Relaxed surfaces of Cu2ZnO4 (I41/amd)

Miller indices refer to the conventional cell with roughly a = 5.4 Å, c = 10.4 Å. A slab's termination, or an adsorbate's site, needn't be the most stable one. Unless it was free, the lattice is the bulk crystal's, which may come from another functional.

A (001) slab (16 Cu, 32 O and 8 Zn atoms), relaxed in r2SCAN with the first 26 atoms held:
56
Lattice="7.6432 0 0 0 7.6432 0 0 0 24.6086" pbc="T T F"
Cu 0 0 10.996
O 1.826 0.085 10.981
O 0.085 1.826 10.981
Cu 1.911 1.911 10.996
O 3.736 1.996 11.011
O 1.996 3.736 11.011
Cu 3.822 3.822 10.996
O 5.647 3.907 10.981
O 3.907 5.647 10.981
Cu 5.732 5.732 10.996
O 7.558 5.818 11.011
O 5.818 7.558 11.011
Zn 4.777 0.955 12.304
Zn 0.955 4.777 12.304
Cu 1.911 0 13.613
O 0.085 0.085 13.628
O 1.826 1.826 13.628
Cu 0 1.911 13.613
O 5.818 1.996 13.598
O 7.558 3.736 13.598
Cu 5.732 3.822 13.613
O 3.907 3.907 13.628
O 5.647 5.647 13.628
Cu 3.822 5.732 13.613
O 1.996 5.818 13.598
O 3.736 7.558 13.598
O 3.552 3.552 7.884
O 6.002 6.002 7.884
Zn 4.777 4.777 8.079
Cu 5.804 0.088 8.346
Cu 3.75 1.823 8.346
Cu 1.823 3.75 8.346
Cu 0.088 5.804 8.346
O 3.963 0.025 8.424
O 1.94 1.94 8.42
O 5.591 1.886 8.424
O 0.025 3.963 8.424
O 1.886 5.591 8.424
O 7.614 7.614 8.42
Zn 6.738 2.816 9.669
Zn 2.816 6.738 9.669
Zn 2.916 2.916 14.939
Zn 6.638 6.638 14.939
O 5.707 0.141 16.185
O 3.847 1.77 16.185
O 1.77 3.847 16.185
O 5.762 3.792 16.189
O 0.141 5.707 16.185
O 3.792 5.762 16.189
Cu 5.644 1.982 16.262
Cu 7.572 3.91 16.262
Cu 1.982 5.644 16.262
Cu 3.91 7.572 16.262
Zn 0.955 0.955 16.529
O 7.374 2.18 16.725
O 2.18 7.374 16.725

A (001) slab with H2O added as an adsorbate (16 Cu, 2 H, 33 O and 8 Zn atoms), relaxed in r2SCAN with the first 41 atoms held:
59
Lattice="7.6432 0 0 0 7.6432 0 0 0 24.6086" pbc="T T F"
O 3.552 3.552 6.634
O 6.002 6.002 6.634
Zn 4.777 4.777 6.829
Cu 5.804 0.088 7.096
Cu 3.75 1.823 7.096
Cu 1.823 3.75 7.096
Cu 0.088 5.804 7.096
O 3.963 0.025 7.174
O 1.94 1.94 7.17
O 5.591 1.886 7.174
O 0.025 3.963 7.174
O 1.886 5.591 7.174
O 7.614 7.614 7.17
Zn 6.738 2.816 8.419
Zn 2.816 6.738 8.419
Cu 0 0 9.746
O 1.826 0.085 9.731
O 0.085 1.826 9.731
Cu 1.911 1.911 9.746
Cu 3.822 3.822 9.746
O 5.647 3.907 9.731
O 3.907 5.647 9.731
Cu 5.732 5.732 9.746
O 3.736 1.996 9.761
O 1.996 3.736 9.761
O 7.558 5.818 9.761
O 5.818 7.558 9.761
Zn 4.777 0.955 11.054
Zn 0.955 4.777 11.054
O 5.818 1.996 12.348
O 7.558 3.736 12.348
O 1.996 5.818 12.348
O 3.736 7.558 12.348
Cu 1.911 0 12.363
O 0.085 0.085 12.378
O 1.826 1.826 12.378
Cu 0 1.911 12.363
Cu 5.732 3.822 12.363
O 3.907 3.907 12.378
O 5.647 5.647 12.378
Cu 3.822 5.732 12.363
Zn 2.898 2.899 13.669
Zn 6.667 6.668 13.697
Cu 5.687 1.899 14.948
O 5.789 3.697 14.949
Cu 7.578 3.841 14.94
Cu 1.898 5.688 14.948
O 3.696 5.79 14.95
Cu 3.84 7.579 14.941
O 5.645 0.069 14.981
O 3.869 1.792 15.004
O 7.489 2.024 14.954
O 1.79 3.871 15.003
O 0.068 5.645 14.981
O 2.023 7.49 14.955
Zn 1.196 1.197 15.887
H 3.184 2.121 16.547
H 2.121 3.184 16.556
O 2.334 2.33 17.029

A (001) slab (16 Cu, 32 O and 8 Zn atoms), relaxed in r2SCAN with the first 41 atoms held:
56
Lattice="7.6432 0 0 0 7.6432 0 0 0 24.6086" pbc="T T F"
O 3.552 3.552 6.634
O 6.002 6.002 6.634
Zn 4.777 4.777 6.829
Cu 5.804 0.088 7.096
Cu 3.75 1.823 7.096
Cu 1.823 3.75 7.096
Cu 0.088 5.804 7.096
O 3.963 0.025 7.174
O 1.94 1.94 7.17
O 5.591 1.886 7.174
O 0.025 3.963 7.174
O 1.886 5.591 7.174
O 7.614 7.614 7.17
Zn 6.738 2.816 8.419
Zn 2.816 6.738 8.419
Cu 0 0 9.746
O 1.826 0.085 9.731
O 0.085 1.826 9.731
Cu 1.911 1.911 9.746
Cu 3.822 3.822 9.746
O 5.647 3.907 9.731
O 3.907 5.647 9.731
Cu 5.732 5.732 9.746
O 3.736 1.996 9.761
O 1.996 3.736 9.761
O 7.558 5.818 9.761
O 5.818 7.558 9.761
Zn 4.777 0.955 11.054
Zn 0.955 4.777 11.054
O 5.818 1.996 12.348
O 7.558 3.736 12.348
O 1.996 5.818 12.348
O 3.736 7.558 12.348
Cu 1.911 0 12.363
O 0.085 0.085 12.378
O 1.826 1.826 12.378
Cu 0 1.911 12.363
Cu 5.732 3.822 12.363
O 3.907 3.907 12.378
O 5.647 5.647 12.378
Cu 3.822 5.732 12.363
Zn 2.942 2.943 13.639
Zn 6.672 6.673 13.726
O 3.669 1.679 15.006
Cu 5.567 1.798 15.038
O 5.665 3.592 14.997
O 1.677 3.67 15.005
Cu 7.45 3.741 14.976
O 7.619 5.54 14.981
Cu 1.797 5.568 15.038
O 3.591 5.666 14.997
Cu 3.74 7.451 14.976
O 5.539 7.62 14.981
O 7.396 1.937 15.117
O 1.936 7.397 15.117
Zn 1.597 1.598 15.442

A (001) slab with NH3 added as an adsorbate (16 Cu, 3 H, 1 N, 32 O and 8 Zn atoms), relaxed in r2SCAN with the first 41 atoms held:
60
Lattice="7.6432 0 0 0 7.6432 0 0 0 24.6086" pbc="T T F"
O 3.552 3.552 6.634
O 6.002 6.002 6.634
Zn 4.777 4.777 6.829
Cu 5.804 0.088 7.096
Cu 3.75 1.823 7.096
Cu 1.823 3.75 7.096
Cu 0.088 5.804 7.096
O 3.963 0.025 7.174
O 1.94 1.94 7.17
O 5.591 1.886 7.174
O 0.025 3.963 7.174
O 1.886 5.591 7.174
O 7.614 7.614 7.17
Zn 6.738 2.816 8.419
Zn 2.816 6.738 8.419
Cu 0 0 9.746
O 1.826 0.085 9.731
O 0.085 1.826 9.731
Cu 1.911 1.911 9.746
Cu 3.822 3.822 9.746
O 5.647 3.907 9.731
O 3.907 5.647 9.731
Cu 5.732 5.732 9.746
O 3.736 1.996 9.761
O 1.996 3.736 9.761
O 7.558 5.818 9.761
O 5.818 7.558 9.761
Zn 4.777 0.955 11.054
Zn 0.955 4.777 11.054
O 5.818 1.996 12.348
O 7.558 3.736 12.348
O 1.996 5.818 12.348
O 3.736 7.558 12.348
Cu 1.911 0 12.363
O 0.085 0.085 12.378
O 1.826 1.826 12.378
Cu 0 1.911 12.363
Cu 5.732 3.822 12.363
O 3.907 3.907 12.378
O 5.647 5.647 12.378
Cu 3.822 5.732 12.363
Zn 6.643 6.641 13.645
Zn 2.878 2.877 13.709
Cu 5.757 2.019 14.938
Cu 2.016 5.758 14.943
Cu 3.898 0.06 14.982
O 5.753 0.163 14.981
O 3.952 1.884 14.989
O 7.571 2.074 15.003
O 5.91 3.805 15.016
Cu 0.06 3.899 14.983
O 1.883 3.953 14.985
O 0.158 5.754 14.991
O 3.802 5.909 15.002
O 2.072 7.57 15.018
Zn 0.39 0.396 15.741
H 6.784 6.429 16.97
N 7.223 7.239 17.407
H 6.493 0.162 17.822
H 0.204 6.91 18.133

A (001) slab (16 Cu, 32 O and 8 Zn atoms), relaxed in HSE06+D4 with the first 41 atoms held:
56
Lattice="7.6432 0 0 0 7.6432 0 0 0 24.6086" pbc="T T F"
O 3.552 3.552 6.634
O 6.002 6.002 6.634
Zn 4.777 4.777 6.829
Cu 5.804 0.088 7.096
Cu 3.75 1.823 7.096
Cu 1.823 3.75 7.096
Cu 0.088 5.804 7.096
O 3.963 0.025 7.174
O 1.94 1.94 7.17
O 5.591 1.886 7.174
O 0.025 3.963 7.174
O 1.886 5.591 7.174
O 7.614 7.614 7.17
Zn 6.738 2.816 8.419
Zn 2.816 6.738 8.419
Cu 0 0 9.746
O 1.826 0.085 9.731
O 0.085 1.826 9.731
Cu 1.911 1.911 9.746
Cu 3.822 3.822 9.746
O 5.647 3.907 9.731
O 3.907 5.647 9.731
Cu 5.732 5.732 9.746
O 3.736 1.996 9.761
O 1.996 3.736 9.761
O 7.558 5.818 9.761
O 5.818 7.558 9.761
Zn 4.777 0.955 11.054
Zn 0.955 4.777 11.054
O 5.818 1.996 12.348
O 7.558 3.736 12.348
O 1.996 5.818 12.348
O 3.736 7.558 12.348
Cu 1.911 0 12.363
O 0.085 0.085 12.378
O 1.826 1.826 12.378
Cu 0 1.911 12.363
Cu 5.732 3.822 12.363
O 3.907 3.907 12.378
O 5.647 5.647 12.378
Cu 3.822 5.732 12.363
Zn 2.943 2.945 13.637
Zn 6.67 6.671 13.731
O 5.534 0 14.968
O 3.69 1.679 14.996
Cu 5.576 1.808 15.009
O 5.685 3.591 14.966
O 1.678 3.691 14.995
Cu 7.464 3.746 14.958
O 7.642 5.535 14.968
Cu 1.807 5.577 15.009
O 3.59 5.686 14.966
Cu 3.745 7.465 14.959
O 7.392 1.957 15.082
O 1.956 7.393 15.083
Zn 1.589 1.59 15.421

A (001) slab with H2O added as an adsorbate (16 Cu, 2 H, 33 O and 8 Zn atoms), relaxed in HSE06+D4 with the first 41 atoms held:
59
Lattice="7.6432 0 0 0 7.6432 0 0 0 24.6086" pbc="T T F"
O 3.552 3.552 6.634
O 6.002 6.002 6.634
Zn 4.777 4.777 6.829
Cu 5.804 0.088 7.096
Cu 3.75 1.823 7.096
Cu 1.823 3.75 7.096
Cu 0.088 5.804 7.096
O 3.963 0.025 7.174
O 1.94 1.94 7.17
O 5.591 1.886 7.174
O 0.025 3.963 7.174
O 1.886 5.591 7.174
O 7.614 7.614 7.17
Zn 6.738 2.816 8.419
Zn 2.816 6.738 8.419
Cu 0 0 9.746
O 1.826 0.085 9.731
O 0.085 1.826 9.731
Cu 1.911 1.911 9.746
Cu 3.822 3.822 9.746
O 5.647 3.907 9.731
O 3.907 5.647 9.731
Cu 5.732 5.732 9.746
O 3.736 1.996 9.761
O 1.996 3.736 9.761
O 7.558 5.818 9.761
O 5.818 7.558 9.761
Zn 4.777 0.955 11.054
Zn 0.955 4.777 11.054
O 5.818 1.996 12.348
O 7.558 3.736 12.348
O 1.996 5.818 12.348
O 3.736 7.558 12.348
Cu 1.911 0 12.363
O 0.085 0.085 12.378
O 1.826 1.826 12.378
Cu 0 1.911 12.363
Cu 5.732 3.822 12.363
O 3.907 3.907 12.378
O 5.647 5.647 12.378
Cu 3.822 5.732 12.363
Zn 2.9 2.9 13.665
Zn 6.665 6.666 13.702
Cu 5.692 1.899 14.937
O 5.803 3.689 14.932
Cu 7.582 3.84 14.927
Cu 1.899 5.692 14.938
O 3.688 5.803 14.932
Cu 3.84 7.583 14.927
O 5.634 0.081 14.972
O 3.884 1.784 14.988
O 7.482 2.036 14.961
O 1.783 3.884 14.989
O 0.081 5.634 14.973
O 2.036 7.483 14.962
Zn 1.183 1.184 15.879
H 3.187 2.128 16.5
H 2.128 3.181 16.506
O 2.343 2.337 16.986

A (001) slab with NH3 added as an adsorbate (16 Cu, 3 H, 1 N, 32 O and 8 Zn atoms), relaxed in HSE06+D4 with the first 41 atoms held:
60
Lattice="7.6432 0 0 0 7.6432 0 0 0 24.6086" pbc="T T F"
O 3.552 3.552 6.634
O 6.002 6.002 6.634
Zn 4.777 4.777 6.829
Cu 5.804 0.088 7.096
Cu 3.75 1.823 7.096
Cu 1.823 3.75 7.096
Cu 0.088 5.804 7.096
O 3.963 0.025 7.174
O 1.94 1.94 7.17
O 5.591 1.886 7.174
O 0.025 3.963 7.174
O 1.886 5.591 7.174
O 7.614 7.614 7.17
Zn 6.738 2.816 8.419
Zn 2.816 6.738 8.419
Cu 0 0 9.746
O 1.826 0.085 9.731
O 0.085 1.826 9.731
Cu 1.911 1.911 9.746
Cu 3.822 3.822 9.746
O 5.647 3.907 9.731
O 3.907 5.647 9.731
Cu 5.732 5.732 9.746
O 3.736 1.996 9.761
O 1.996 3.736 9.761
O 7.558 5.818 9.761
O 5.818 7.558 9.761
Zn 4.777 0.955 11.054
Zn 0.955 4.777 11.054
O 5.818 1.996 12.348
O 7.558 3.736 12.348
O 1.996 5.818 12.348
O 3.736 7.558 12.348
Cu 1.911 0 12.363
O 0.085 0.085 12.378
O 1.826 1.826 12.378
Cu 0 1.911 12.363
Cu 5.732 3.822 12.363
O 3.907 3.907 12.378
O 5.647 5.647 12.378
Cu 3.822 5.732 12.363
Zn 2.883 2.888 13.705
Zn 6.655 6.643 13.665
Cu 3.871 0.026 14.931
Cu 5.731 1.98 14.922
Cu 0.026 3.877 14.945
Cu 1.98 5.73 14.913
O 2.071 7.534 14.943
O 5.686 0.134 14.982
O 3.935 1.842 14.97
O 7.534 2.073 14.978
O 5.88 3.762 14.955
O 1.841 3.936 14.979
O 0.145 5.696 14.975
O 3.763 5.882 14.954
Zn 0.618 0.594 15.833
H 6.317 7.285 16.663
N 7.175 7.319 17.237
H 7.486 6.363 17.352
H 6.983 0.093 18.137
